Relaxed structures: amorphous SiO2/HfO2 with an oxide layer of 75% Ra and 25% Nd

Each slab has the added oxide between SiO2 below and HfO2 above. Learned potentials melted, quenched and relaxed it. DFT then relaxed only its middle, for up to 12 steps.

A slab (Hf24Nd2O105Ra6Si24), relaxed in r2SCAN:
161
Lattice="10.5 0 0 0 10.5 0 0 0 30" pbc="T T F"
O 4.412 6.795 5.25
O 7.144 5.593 5.351
O 6.762 8.245 5.39
O 9.366 8.758 5.399
O 7.743 0.365 5.584
O 1.712 7.989 5.58
O 9.973 4.476 5.833
O 1.966 5.513 5.786
Si 6.051 6.814 5.765
Si 2.872 6.86 5.971
Si 7.913 9.271 5.979
O 7.751 3.126 6.129
Si 8.308 4.665 6.155
Si 0.274 8.526 6.218
O 5.55 1.588 6.26
Si 7.18 1.645 6.459
Si 0.908 4.649 6.692
O 0.64 10.018 6.709
O 3.124 0.401 6.811
O 1.903 3.441 7.215
Si 4.538 0.977 7.378
O 5.881 6.712 7.377
O 10.245 7.582 7.418
O 3.268 7.054 7.549
O 8.402 5.485 7.552
O 7.734 9.245 7.628
Si 1.796 0.036 7.681
O 4.245 4.676 7.753
O 7.498 1.3 8.037
O 0.429 5.288 8.125
Si 4.544 6.226 8.135
Si 3.195 3.532 8.227
Si 9.655 6.299 8.203
O 5.365 10.351 8.228
O 4.045 2.17 8.336
O 1.057 1.199 8.575
Si 6.973 10.341 8.586
O 2.264 9.379 8.726
O 2.355 3.475 9.623
O 9.349 6.768 9.697
Si 1.196 2.329 9.811
O 4.67 6.172 9.752
O 10.248 3.063 9.995
O 7.33 10.266 10.131
Si 2.624 9.049 10.253
O 4.048 9.791 10.483
O 2.756 7.5 10.622
O 7.799 2.401 10.689
Si 9.089 3.272 11.105
Si 3.83 6.404 11.147
Si 8.649 6.498 11.102
O 7.211 7.262 11.093
Si 7.241 0.978 11.252
O 1.568 1.677 11.257
O 8.648 4.865 11.363
O 1.582 9.63 11.36
O 5.641 1.21 11.495
Si 4.71 10.438 11.796
O 3.034 5.235 11.91
Si 1.891 0.46 12.257
O 4.977 6.837 12.256
Si 6.268 7.807 12.306
O 9.431 7.152 12.364
O 5.671 9.296 12.429
O 7.993 0.441 12.527
O 9.579 2.829 12.578
O 3.469 0.381 12.746
O 0.863 4.969 13.544
Si 2.408 5.484 13.454
O 1.075 0.371 13.629
O 2.51 7.101 13.655
O 7.173 7.646 13.666
Si 8.831 7.526 13.853
Hf 9.51 4.348 13.962
Nd 9.393 0.845 14.122
O 9.574 8.815 14.468
O 7.601 3.805 14.576
O 3.254 4.694 14.572
O 9.01 6.22 14.779
Nd 1.507 8.669 14.774
O 9.952 3.039 15.335
Ra 5.543 5.492 15.275
O 8.287 0.886 16.18
Hf 7.991 2.941 16.356
O 1.279 7.142 16.373
Ra 1.724 3.812 16.651
O 2.537 9.518 16.835
O 6.1 3.413 16.951
Ra 5.223 0.441 17.483
Ra 9.263 6.988 17.54
O 8.543 4.374 17.589
O 4.407 6.991 17.638
O 2.912 1.763 17.681
Hf 2.517 7.591 17.823
Hf 8.863 0.35 18.145
O 0.158 1.459 18.111
Hf 1.821 0.276 18.34
O 10.347 9.409 18.404
O 7.393 9.465 18.352
O 7.672 2.058 18.522
O 1.812 5.825 18.6
Hf 6.872 4.041 18.823
O 7.177 6.122 19.078
O 4.999 4.643 19.306
O 2.032 8.838 19.393
Hf 5.151 6.637 19.53
O 5.138 8.806 19.632
O 3.444 0.296 19.752
O 9.92 5.608 20.009
O 8.845 0.087 20.237
Ra 9.712 2.697 20.386
Hf 7.122 9.327 20.397
Hf 1.383 5.858 20.498
O 3.438 7.004 20.53
Hf 10.463 9.278 20.527
Ra 3.665 2.702 20.578
O 8.795 8.023 20.613
Hf 3.584 9.143 20.805
O 7.385 4.171 20.85
Hf 8.213 6.081 20.933
O 1.057 0.349 21.108
O 6.208 0.338 21.227
O 1.439 4.024 21.186
O 6.437 7.351 21.21
O 0.932 7.623 21.293
O 4.908 2.257 22.843
O 10.162 2.256 22.819
O 4.907 5.756 22.842
O 10.161 5.755 22.819
O 4.907 9.256 22.843
O 10.161 9.255 22.819
O 2.19 2.249 23.028
O 7.435 2.258 23.027
O 2.189 5.751 23.026
O 7.434 5.756 23.027
O 2.19 9.252 23.029
O 7.433 9.257 23.029
Hf 1.076 0.501 23.307
Hf 6.32 0.507 23.324
Hf 1.076 4 23.304
Hf 6.32 4.006 23.325
Hf 1.075 7.502 23.304
Hf 6.32 7.505 23.324
Hf 3.655 2.25 24.426
Hf 8.912 2.255 24.407
Hf 3.655 5.75 24.424
Hf 8.912 5.754 24.406
Hf 3.656 9.25 24.426
Hf 8.911 9.255 24.407
O 2.507 0.5 24.847
O 4.951 0.504 24.799
O 7.764 0.508 24.842
O 10.203 0.505 24.774
O 2.508 4 24.842
O 4.951 4.004 24.8
O 7.766 4.007 24.843
O 10.206 4.002 24.775
O 2.507 7.5 24.842
O 4.951 7.502 24.799
O 7.766 7.505 24.841
O 10.205 7.506 24.773

A slab (Hf24Nd2O105Ra6Si24), relaxed in r2SCAN:
161
Lattice="10.5 0 0 0 10.5 0 0 0 30" pbc="T T F"
O 4.008 6.889 5.261
O 0.987 2.714 5.399
O 1.86 5.415 5.388
O 1.375 8.033 5.445
O 0.278 0.039 5.592
O 5.607 4.732 5.632
O 6.736 7.254 5.646
O 9.162 8.438 5.799
Si 2.464 6.873 5.858
O 5.872 1.86 5.982
Si 0.933 4.253 6.021
Si 5.41 6.345 5.956
O 9.908 4.815 6.127
Si 0.179 8.973 6.098
O 6.916 9.828 6.245
Si 1.073 1.298 6.251
Si 6.163 3.413 6.449
Si 7.649 8.38 6.437
O 2.594 0.757 6.472
O 7.766 3.491 6.468
Si 6.219 0.589 6.979
Si 8.824 4.387 7.267
O 2.664 7.051 7.478
O 1.383 4.031 7.55
O 5.21 6.527 7.554
O 4.829 0.07 7.676
O 0.377 8.959 7.697
O 0.527 1.597 7.781
Si 3.307 0.58 7.927
O 5.564 3.476 7.95
O 8.032 5.595 7.947
O 7.77 8.082 8.047
O 7.292 1.156 8.092
Si 3.836 6.4 8.405
O 3.392 2.081 8.55
Si 0.557 3.048 8.529
O 9.531 3.603 8.507
O 3.46 4.846 8.528
Si 4.21 3.451 8.813
O 2.446 10.055 8.889
Si 7.982 6.809 8.979
Si 1.251 8.963 9.038
O 1.404 7.395 9.545
Si 7.66 1.314 9.707
O 9.344 6.993 9.804
O 3.908 6.925 9.886
O 0.953 2.968 10.078
O 6.851 6.493 10.053
O 9.129 1.797 10.206
O 6.671 2.347 10.431
O 4.43 3.47 10.433
O 0.309 9.227 10.439
O 7.422 10.388 10.418
O 5.387 8.824 10.461
Si 0.139 7.536 10.558
Si 10.206 2.648 11.125
Si 4.345 7.794 11.172
Si 5.695 3.184 11.39
Si 6.237 9.831 11.374
O 9.647 4.138 11.625
Si 6.677 6.092 11.6
O 5.107 0.433 11.794
O 6.478 4.522 11.779
O 3.144 8.48 11.947
O 0.146 6.739 11.965
O 5.335 6.833 12.113
O 0.21 1.714 12.299
O 8.096 6.257 12.413
Nd 1.814 10.378 12.39
Si 9.583 5.526 12.477
O 6.885 9.181 12.683
O 5.388 2.639 12.893
Si 4.8 1.138 13.256
O 3.245 1.133 13.558
O 0.505 9.548 13.901
O 9.96 5.391 14.021
Ra 8.899 0.718 14.099
O 5.682 0.407 14.393
Hf 6.23 8.952 14.658
Nd 0.236 7.523 14.793
O 5.08 7.382 15.02
O 8.203 8.53 14.981
Ra 7.492 5.005 15.337
O 9.128 2.837 15.723
O 2.1 7.022 15.997
Hf 3.935 6.882 16.541
Ra 0.931 4.022 16.597
O 4.064 4.878 16.603
O 9.447 6.875 16.593
O 6.321 9.32 16.61
O 8.622 0.194 16.964
Hf 8.191 8.722 17.009
O 6.391 2.57 17.271
Hf 8.54 2.182 17.52
O 7.035 6.986 17.706
Hf 4.93 3.656 17.89
O 8.252 4.331 17.911
O 10.404 2.237 18.343
O 4.339 7.713 18.324
Hf 8.893 6.12 18.419
Ra 5.753 0.26 18.767
O 3.854 2.36 18.831
O 9.289 8.309 18.81
O 0.143 5.247 18.881
O 5.227 5.031 19.291
O 8.171 1.606 19.542
Hf 5.954 7.137 19.491
O 6.85 8.812 20.129
Hf 10.114 1.563 20.213
O 7.806 6.386 20.164
O 1.554 0.956 20.259
O 2.27 6.227 20.309
Ra 2.187 8.82 20.515
Hf 0.669 5.127 20.735
Hf 8.735 8.428 20.728
Hf 3.217 1.841 20.791
O 2.191 3.741 20.842
Ra 7.338 3.778 20.877
Hf 3.782 5.099 20.853
O 4.282 0.178 21.055
O 9.79 10.165 21.136
O 10.041 3.353 21.218
O 4.851 6.793 21.254
O 10.167 6.925 21.291
O 4.716 3.313 21.355
O 3.361 1.624 22.942
O 8.612 1.628 22.93
O 3.361 5.123 22.942
O 8.615 5.13 22.927
O 3.357 8.631 22.942
O 8.611 8.638 22.927
O 0.643 1.629 23.133
O 5.889 1.626 23.136
O 0.644 5.126 23.129
O 5.889 5.129 23.128
O 0.641 8.63 23.135
O 5.887 8.629 23.129
Hf 4.776 3.377 23.422
Hf 10.029 3.376 23.412
Hf 4.775 6.878 23.422
Hf 10.03 6.878 23.411
Hf 4.773 10.377 23.425
Hf 10.027 10.38 23.415
Hf 2.113 1.625 24.527
Hf 7.367 1.626 24.518
Hf 2.112 5.123 24.526
Hf 7.366 5.129 24.512
Hf 2.111 8.627 24.528
Hf 7.364 8.629 24.514
O 0.965 3.378 24.949
O 3.409 3.373 24.898
O 6.22 3.381 24.943
O 8.66 3.379 24.883
O 0.968 6.875 24.943
O 3.41 6.876 24.898
O 6.221 6.879 24.942
O 8.662 6.881 24.88
O 0.965 10.378 24.949
O 3.409 10.376 24.903
O 6.219 10.375 24.947
O 8.661 10.38 24.89

A slab (Hf24Nd2O105Ra6Si24), relaxed in r2SCAN:
161
Lattice="10.5 0 0 0 10.5 0 0 0 30" pbc="T T F"
O 7.545 0.778 5.233
O 10.329 0.141 5.35
O 1.851 8.677 5.461
O 4.796 1.503 5.577
O 2.276 0.732 5.727
O 6.737 3.185 5.746
O 2.401 5.958 5.679
Si 8.825 0.057 5.962
Si 6.364 1.635 5.991
O 4.416 7.71 5.963
O 8.548 8.969 5.957
Si 2.773 7.508 6.115
Si 1.202 10.078 6.055
O 2.776 3.269 6.237
O 6.147 5.694 6.157
Si 3.366 1.736 6.344
Si 2.027 4.667 6.647
O 0.393 4.509 6.693
Si 6.69 4.343 6.858
O 9.346 6.672 6.898
Si 5.548 6.995 6.919
Si 8.456 7.984 7.223
O 8.212 4.478 7.401
O 6.854 7.806 7.431
O 8.913 0.657 7.494
Si 9.656 5.201 7.509
O 6.475 1.238 7.573
O 0.888 9.844 7.645
O 2.497 7.604 7.714
O 3.584 1.217 7.86
O 5.593 3.934 8
O 2.55 5.073 8.135
O 4.798 6.534 8.279
O 9.142 8.653 8.527
Si 7.773 1.135 8.556
Si 3.217 6.475 8.625
Si 0.05 9.358 8.948
O 10.115 5.268 9.056
Si 3.693 0.981 9.466
Si 5.348 3.407 9.583
O 5.119 1.771 9.733
O 3.46 9.892 9.749
O 10.19 0.168 9.827
O 9.729 2.73 9.841
O 1.06 8.557 9.906
O 7.825 1.082 10.088
O 3.949 4.063 10.05
O 3.133 7.113 10.095
Si 10.308 4.2 10.275
O 2.646 1.804 10.412
O 1.391 4.1 10.431
Si 2.608 8.63 10.442
O 6.5 3.841 10.624
Si 9.457 1.326 10.701
Si 2.722 3.374 10.871
O 9.668 4.754 11.6
O 2.72 8.798 12.022
O 9.468 1.335 12.229
Si 6.277 3.836 12.307
O 2.945 3.628 12.452
O 5.151 5.026 12.585
O 2.879 6.337 12.848
O 5.942 2.429 12.905
O 7.526 4.586 13.024
Si 9.136 4.913 13.134
Si 3.633 4.956 13.19
Si 3.388 7.885 13.259
O 4.978 7.996 13.318
O 9.093 6.49 13.477
O 9.829 3.926 14.169
Nd 6.714 6.87 14.223
Nd 0.291 7.789 14.452
Ra 8.173 1.06 14.632
O 2.604 8.304 14.575
Ra 4.008 1.831 14.71
O 3.682 4.623 14.741
O 10.437 9.928 14.906
O 7.658 8.632 15.261
O 0.885 5.698 15.77
Hf 10.253 3.997 16.212
O 5.696 6.454 16.184
O 2.11 1.046 16.381
O 9.994 1.996 16.393
O 9.719 7.55 16.498
O 5.998 4.021 16.578
Hf 0.376 0.039 16.709
O 6.028 1.174 16.728
O 8.645 4.933 16.679
Hf 4.19 5.205 16.677
Si 8.366 8.442 16.74
Ra 4.216 9.13 16.997
O 3.664 3.262 17.11
O 8.896 9.891 17.291
O 3.044 6.625 17.431
Hf 1.06 6.877 17.405
O 1.391 8.847 17.365
Hf 7.075 5.458 17.718
O 7.369 7.676 17.765
Hf 5.529 2.597 17.927
O 0.944 3.913 17.991
Hf 2.212 2.194 18.052
O 3.912 1.102 18.516
O 5.006 5.045 18.738
O 0.789 0.859 18.811
O 7.324 3.397 18.851
O 0.703 6.334 19.233
Ra 8.214 0.858 19.34
O 7.975 5.838 19.468
O 4.433 9.139 19.623
O 5.128 2.508 20.127
O 2.238 2.906 20.079
Hf 0.871 4.552 20.14
O 9.919 2.928 20.338
Hf 4.427 0.457 20.392
Hf 4.455 4.288 20.574
Hf 8.096 4.268 20.58
Ra 6.723 7.939 20.595
Ra 2.114 8.098 20.617
Hf 0.801 1.407 20.763
O 2.681 5.3 21.05
O 6.237 0.108 21.131
O 9.883 0.146 21.173
O 2.564 0.292 21.174
O 6.192 5.076 21.203
O 9.771 5.264 21.213
O 0.953 3.917 22.806
O 4.455 3.917 22.803
O 7.957 3.919 22.802
O 0.946 9.168 22.799
O 4.456 9.167 22.799
O 7.966 9.169 22.799
O 0.954 1.196 22.993
O 4.455 1.192 22.994
O 7.957 1.195 22.99
O 0.952 6.443 22.995
O 4.453 6.442 22.996
O 7.954 6.445 22.991
Hf 2.702 0.081 23.282
Hf 6.207 0.08 23.28
Hf 9.705 0.076 23.284
Hf 2.701 5.328 23.289
Hf 6.204 5.329 23.285
Hf 9.702 5.326 23.286
Hf 0.954 2.662 24.388
Hf 4.455 2.664 24.385
Hf 7.957 2.662 24.384
Hf 0.951 7.915 24.383
Hf 4.454 7.914 24.382
Hf 7.956 7.914 24.381
O 2.704 1.516 24.809
O 6.206 1.515 24.808
O 9.704 1.511 24.811
O 2.704 3.957 24.761
O 6.206 3.957 24.756
O 9.7 3.954 24.76
O 2.703 6.768 24.811
O 6.204 6.767 24.809
O 9.701 6.763 24.811
O 2.7 9.208 24.75
O 6.207 9.207 24.75
O 9.705 9.206 24.762

A slab (Hf24Nd2O105Ra6Si24), relaxed in r2SCAN:
161
Lattice="10.5 0 0 0 10.5 0 0 0 30" pbc="T T F"
O 6.318 6.711 5.34
O 3.939 5.173 5.363
O 8.316 8.392 5.518
O 1.421 1.264 5.594
O 9.181 1.003 5.66
O 1.202 4.577 5.658
O 3.978 0.631 5.795
O 5.67 9.144 5.826
O 0.269 9.429 5.794
O 8.992 4.563 5.856
O 10.44 6.802 5.866
O 6.534 1.057 6.019
Si 5.37 5.598 6.031
Si 6.825 8.054 6.101
Si 0.126 0.5 6.177
O 6.305 4.277 6.188
Si 9.786 8.22 6.225
Si 2.709 4.539 6.25
Si 10.389 5.257 6.339
Si 5.329 0.082 6.469
Si 2.78 1.459 6.463
O 3.137 3.019 6.548
Si 7.97 1.132 6.741
Si 7.769 4.099 6.846
O 8.038 2.604 7.376
O 4.993 6.322 7.432
O 2.613 5.385 7.635
O 7.034 8.044 7.73
O 0.086 0.824 7.789
O 9.595 8.329 7.84
O 8.042 10.459 7.853
O 2.591 0.856 7.964
O 10.423 5.112 7.973
O 5.168 0.045 8.092
O 7.86 4.992 8.196
Si 8.206 8.943 8.419
Si 3.793 6.082 8.475
Si 1.27 0.757 8.891
Si 9.235 4.966 9.065
O 3.647 7.593 9.073
O 1.318 9.769 9.559
Si 5.26 0.422 9.655
O 3.95 5.221 9.833
O 9.67 3.689 9.95
O 8.231 8.748 10.02
O 6.747 0.926 10.102
O 0.864 1.68 10.116
O 4.288 1.662 10.121
O 9.006 6.177 10.136
O 1.802 4.003 10.304
O 4.84 9.571 10.427
Si 4.143 8.111 10.556
Si 0.512 3.14 10.66
O 6.807 3.599 10.74
Si 8.997 7.622 10.899
Si 1.308 9.027 10.977
Si 2.983 4.799 11.093
O 0.066 7.992 11.11
Si 6.973 2.103 11.223
O 2.696 8.321 11.304
O 5.031 7.142 11.461
Si 4.28 2.206 11.676
O 4.026 3.799 11.852
O 8.398 1.872 11.968
Nd 6.64 5.5 11.96
O 2.238 5.722 12.167
O 1.149 10.099 12.202
O 2.986 1.475 12.301
O 5.728 1.839 12.328
O 0.256 3.12 12.276
O 8.338 7.279 12.328
Si 9.202 2.886 12.976
Si 2.471 0.182 13.105
O 8.618 4.391 13.053
Nd 0.034 6.076 13.274
O 3.547 9.713 13.694
O 8.469 9.618 13.834
O 6.297 6.264 14.066
O 0.691 8.089 14.056
Ra 3.621 7.115 14.193
Hf 10.38 9.847 14.169
O 1.491 0.757 14.272
O 9.58 2.079 14.3
Hf 7.462 7.928 14.44
Hf 1.398 2.917 14.61
O 3.267 3.017 14.798
O 0.758 4.784 14.832
O 8.95 7.358 15.604
O 6.238 8.787 15.623
Ra 7.599 0.776 16.012
Ra 3.672 0.91 16.225
O 10.239 10.037 16.151
O 1.079 2.281 16.41
Ra 6.157 4.678 16.774
Hf 9.786 8.333 17.182
O 3.808 5.925 17.28
O 5.562 1.985 17.551
Ra 0.065 4.688 17.64
O 9.057 1.904 17.803
Hf 0.488 1.12 17.909
O 8.205 5.925 18.145
O 0.679 7.214 18.097
O 8.275 9.181 18.063
Ra 5.45 8.3 18.244
O 2.472 1.461 18.502
O 0.825 9.69 18.479
Hf 3.635 5.594 19.188
O 5.649 5.826 19.181
O 0.371 2.441 19.389
O 7.065 3.529 19.439
O 2.027 4.418 19.405
Hf 5.615 2.075 19.545
Hf 1.197 8.245 19.728
O 7.148 0.732 19.766
Hf 8.775 2.333 19.759
O 3.109 7.481 19.824
Hf 7.57 5.648 19.932
Hf 2.326 2.579 20.087
Hf 8.148 9.434 20.08
O 4.279 3.674 20.153
O 7.19 7.709 20.184
O 4.293 0.802 20.34
O 9.825 7.903 20.318
O 9.6 0.45 20.355
O 9.265 4.234 20.352
O 0.754 2.331 21.922
O 6.005 2.332 21.924
O 0.755 5.84 21.92
O 6.005 5.837 21.924
O 0.757 9.338 21.921
O 6.006 9.337 21.924
O 3.478 2.341 22.118
O 8.727 2.342 22.118
O 3.478 5.84 22.119
O 8.726 5.841 22.116
O 3.478 9.34 22.117
O 8.729 9.339 22.117
Hf 4.593 0.59 22.407
Hf 9.843 0.591 22.405
Hf 4.592 4.091 22.41
Hf 9.841 4.092 22.407
Hf 4.593 7.592 22.407
Hf 9.843 7.59 22.405
Hf 2.007 2.337 23.506
Hf 7.258 2.338 23.508
Hf 2.006 5.839 23.506
Hf 7.258 5.84 23.508
Hf 2.007 9.339 23.506
Hf 7.259 9.339 23.508
O 0.714 0.59 23.878
O 3.155 0.59 23.931
O 5.965 0.591 23.88
O 8.406 0.589 23.93
O 0.715 4.092 23.876
O 3.155 4.089 23.934
O 5.965 4.089 23.882
O 8.406 4.091 23.934
O 0.714 7.592 23.878
O 3.155 7.589 23.932
O 5.965 7.593 23.88
O 8.406 7.588 23.932

A slab (Hf24Nd2O105Ra6Si24), relaxed in r2SCAN:
161
Lattice="10.5 0 0 0 10.5 0 0 0 30" pbc="T T F"
O 1.486 5.811 5.21
O 1.448 0.438 5.504
O 2.027 2.975 5.466
O 0.643 8.482 5.567
O 9.312 0.175 5.885
O 3.98 1.221 5.882
Si 1.259 4.335 5.924
O 6.756 0.891 6.047
O 10.128 4.132 5.963
Si 1.515 7.2 6.12
O 5.111 9.277 6.128
Si 0.287 9.986 6.126
Si 2.407 1.551 6.2
O 3.102 7.544 6.333
Si 5.26 0.381 6.452
Si 8.188 0.898 6.859
Si 4.492 8.036 7.011
O 7.865 5.227 7.14
O 8.543 2.497 7.186
Si 9.067 4.085 7.219
O 5.612 6.841 7.207
O 1.867 4.511 7.427
O 0.76 6.857 7.526
O 0.387 9.993 7.749
O 2.063 1.444 7.83
Si 6.961 6.324 8.005
O 5.217 0.581 8.053
O 8.077 10.421 8.204
Si 0.943 5.465 8.347
O 7.754 7.709 8.438
O 10.018 4.666 8.47
O 4.125 8.691 8.468
Si 0.948 0.635 8.751
O 10.256 1.672 9.241
Si 7.732 9.177 9.172
Si 4.861 9.972 9.161
O 6.654 5.55 9.408
O 1.794 5.604 9.714
O 6.243 9.384 9.791
O 1.543 10.447 10.065
O 8.392 3.692 10.251
Si 9.057 2.122 10.352
O 4.1 0.014 10.457
O 7.888 1.106 10.505
O 8.695 8.895 10.456
Si 7.515 4.987 10.667
O 4.041 4.601 11.008
Si 2.478 4.947 11.036
O 0.305 7.535 11.13
O 8.444 6.273 11.236
Si 2.681 10.216 11.162
Si 9.221 7.693 11.377
O 1.59 3.684 11.497
O 2.643 8.666 11.648
O 9.897 2.211 11.743
O 6.559 4.788 11.996
O 5.303 2.474 12.081
Si 1.588 7.546 12.117
O 2.3 6.116 12.189
Si 5.002 4.002 12.263
O 2.643 0.663 12.45
Ra 6.504 0.43 12.497
Si 0.352 3.251 12.472
O 9.064 8.169 12.973
O 10.147 4.517 13.119
O 0.314 10.31 13.19
O 1.042 7.821 13.642
Si 1.561 0.813 13.658
O 1.06 2.368 13.679
O 4.397 4.452 13.676
Si 10.301 8.922 13.859
Nd 8.19 5.477 14.018
Ra 2.001 4.88 14.818
O 2.151 0.462 15.089
O 6.425 1.134 15.189
O 9.919 9.091 15.365
O 6.797 5.327 15.576
O 9.152 1.498 15.8
O 9.618 4.85 15.854
Si 7.607 1.047 16.281
Ra 5.147 3.481 16.268
Nd 0.548 0.377 16.777
Ra 4.558 9.64 16.926
Hf 9.494 3.26 16.959
Ra 0.087 7.216 17.022
O 2.421 6.003 17.114
O 7.518 10.143 17.072
O 7.469 2.447 17.211
O 0.863 2.713 17.308
O 1.815 9.195 17.509
Ra 7.299 6.138 18.18
O 6.058 8.312 18.712
O 8.951 3.901 18.805
O 6.095 4.002 18.886
O 8.918 8.248 18.88
O 3.427 0.741 19.005
O 6.103 0.866 18.991
O 3.51 4.101 18.952
O 0.97 0.734 19.095
O 8.773 0.91 19.079
Hf 2.516 5.986 19.088
O 3.546 7.862 19.106
Hf 7.426 9.709 19.22
Hf 7.292 2.487 19.402
Hf 2.069 2.586 19.405
O 1.046 4.601 19.511
Hf 2.124 9.437 19.499
O 1.016 7.381 19.556
Hf 4.868 4.317 20.549
O 5.908 6.1 20.512
Hf 4.773 0.803 20.602
Hf 10.053 0.785 20.62
Hf 9.929 4.206 20.609
Hf 4.96 7.865 20.556
Hf 9.882 7.925 20.609
O 0.652 2.518 20.832
O 6.012 9.626 20.843
O 5.918 2.532 20.94
O 9.07 6.045 20.935
O 0.651 9.542 20.89
O 3.349 2.513 21.018
O 3.41 5.948 21.009
O 8.628 9.61 21.043
O 8.62 2.605 21.059
O 3.457 9.576 21.079
O 4.58 0.803 22.724
O 9.826 0.813 22.713
O 4.584 4.306 22.722
O 9.828 4.31 22.716
O 4.584 7.798 22.727
O 9.831 7.807 22.717
O 2.053 0.798 22.908
O 7.299 0.813 22.916
O 2.053 4.298 22.91
O 7.301 4.315 22.921
O 2.057 7.797 22.915
O 7.302 7.81 22.92
Hf 3.169 2.55 23.202
Hf 8.415 2.563 23.201
Hf 3.171 6.046 23.205
Hf 8.417 6.062 23.205
Hf 3.17 9.549 23.207
Hf 8.414 9.562 23.2
Hf 0.579 0.801 24.297
Hf 5.831 0.808 24.31
Hf 0.581 4.299 24.3
Hf 5.83 4.308 24.312
Hf 0.582 7.799 24.301
Hf 5.832 7.806 24.314
O 1.729 2.547 24.723
O 4.537 2.558 24.679
O 6.979 2.559 24.732
O 9.787 2.558 24.673
O 1.726 6.046 24.724
O 4.534 6.05 24.687
O 6.979 6.062 24.738
O 9.785 6.056 24.678
O 1.724 9.548 24.724
O 4.533 9.555 24.686
O 6.976 9.56 24.729
O 9.784 9.562 24.671

A slab (Hf24Nd2O105Ra6Si24), relaxed in r2SCAN:
161
Lattice="10.5 0 0 0 10.5 0 0 0 30" pbc="T T F"
O 3.78 10.468 5.188
O 1.109 0.936 5.266
O 6.567 9.819 5.446
O 9.047 0.356 5.477
O 8.426 7.992 5.604
Si 2.573 0.771 5.947
Si 8.095 9.594 5.978
Si 10.237 1.318 6.101
O 10.096 2.97 6.111
O 6.473 6.124 6.103
Si 5.128 10.182 6.112
O 3.135 2.263 6.285
O 8.878 5.301 6.35
Si 7.968 6.648 6.46
O 5.051 3.951 6.631
O 5.435 1.147 6.793
O 4.681 8.892 6.997
Si 4.541 2.48 7.082
Si 9.962 4.317 7.074
Si 5.628 5.337 7.254
O 0.673 5.413 7.353
O 2.347 10.496 7.383
O 8.275 9.634 7.591
O 10.433 0.871 7.656
O 2.32 7.533 7.772
O 4.578 6.407 7.862
O 7.896 7.128 8.029
Si 3.906 7.888 8.01
Si 0.96 6.769 8.247
O 10.276 7.886 8.235
Si 1.273 0.52 8.487
O 9.624 3.639 8.52
O 6.603 4.826 8.452
Si 8.754 8.41 8.543
O 4.354 2.448 8.688
O 1.304 2.011 9.24
O 4.102 8.697 9.373
Si 10.387 2.765 9.72
O 1.177 9.905 9.681
O 1.357 6.39 9.814
O 3.101 4.453 9.906
O 8.124 8.685 9.998
Si 4.159 3.232 10.093
Si 6.714 4.928 10.071
O 9.483 1.782 10.617
O 5.533 3.97 10.632
O 6.603 6.496 10.57
O 8.105 4.434 10.696
Si 2.51 5.695 10.743
O 0.228 4.005 10.761
Si 4.075 8.333 10.923
O 3.726 6.777 11.041
Si 7.099 7.944 11.029
O 3.681 2.135 11.137
Si 1.334 9.736 11.301
O 5.658 8.773 11.362
Si 9.472 4.7 11.539
O 9.675 6.311 11.602
O 2.891 9.216 11.632
O 0.169 8.755 11.928
O 1.265 0.663 12.052
O 2.105 5.275 12.257
O 8.005 8.144 12.383
Si 9.612 7.63 12.541
Hf 3.069 1.48 12.892
Nd 9.599 1.591 12.871
O 9.355 4.004 12.999
O 7.782 0.351 13.422
O 4.743 0.559 13.363
Hf 6.168 9.679 13.501
O 3.32 3.323 13.659
Si 2.686 4.828 13.725
O 5.724 7.698 13.707
O 9.795 7.273 14.082
O 3.818 5.882 14.241
O 1.945 0.988 14.501
O 1.463 4.929 14.775
Si 5.217 6.604 14.771
Ra 6.14 2.325 15.173
Nd 9.79 5.059 15.167
O 6.279 5.451 15.212
O 9.113 2.539 15.399
O 6.145 9.842 15.44
Si 1.793 0.41 15.991
Ra 8.663 8.901 16.038
O 4.746 7.477 16.094
O 0.173 0.074 16.173
O 2.846 9.744 16.322
Ra 2.296 6.821 16.791
Hf 10.274 2.033 16.923
O 1.801 1.72 17.01
O 10.027 6.811 16.977
Hf 4.828 9.576 17.022
O 0.035 4 17.245
O 5.231 0.974 17.388
Ra 6.118 5.93 17.848
O 5.989 8.555 18.296
O 3.628 5.304 18.676
O 9.628 2.042 18.846
O 8.912 8.808 18.805
Hf 10.098 7.208 18.919
O 3.646 9.194 18.931
O 8.73 5.562 19.084
Ra 3.493 1.93 19.174
Hf 10.237 4.183 19.232
O 1.221 8.258 19.215
O 0.96 5.707 19.576
O 6.434 4.463 19.993
O 1.279 3.208 20.126
Hf 5.26 8.748 20.209
O 1.515 0.37 20.305
Ra 6.94 2.024 20.393
Hf 2.888 5.325 20.417
O 6.691 10.045 20.434
Hf 2.386 9.105 20.523
O 6.761 7.353 20.628
Hf 8.284 8.964 20.641
Hf 0.162 1.636 20.661
Hf 7.676 5.561 20.854
O 9.149 3.695 21.038
O 3.659 7.27 20.993
O 9.252 0.203 21.122
O 3.848 3.788 21.127
O 9.297 7.184 21.063
O 4.055 10.288 21.105
O 0.269 1.903 22.729
O 5.521 1.903 22.734
O 0.272 5.399 22.727
O 5.521 5.405 22.735
O 0.271 8.9 22.728
O 5.524 8.9 22.733
O 2.996 1.906 22.93
O 8.242 1.904 22.922
O 2.994 5.407 22.929
O 8.244 5.407 22.922
O 2.993 8.908 22.93
O 8.246 8.904 22.922
Hf 4.11 0.156 23.222
Hf 9.359 0.156 23.21
Hf 4.11 3.658 23.219
Hf 9.358 3.655 23.208
Hf 4.108 7.158 23.221
Hf 9.36 7.155 23.209
Hf 1.523 1.905 24.315
Hf 6.776 1.903 24.316
Hf 1.522 5.403 24.315
Hf 6.777 5.405 24.316
Hf 1.521 8.904 24.316
Hf 6.778 8.902 24.316
O 0.23 0.155 24.683
O 2.669 0.156 24.745
O 5.484 0.154 24.691
O 7.925 0.154 24.738
O 0.229 3.655 24.683
O 2.67 3.655 24.743
O 5.482 3.657 24.691
O 7.923 3.655 24.735
O 0.228 7.155 24.683
O 2.668 7.155 24.744
O 5.482 7.16 24.691
O 7.925 7.153 24.739
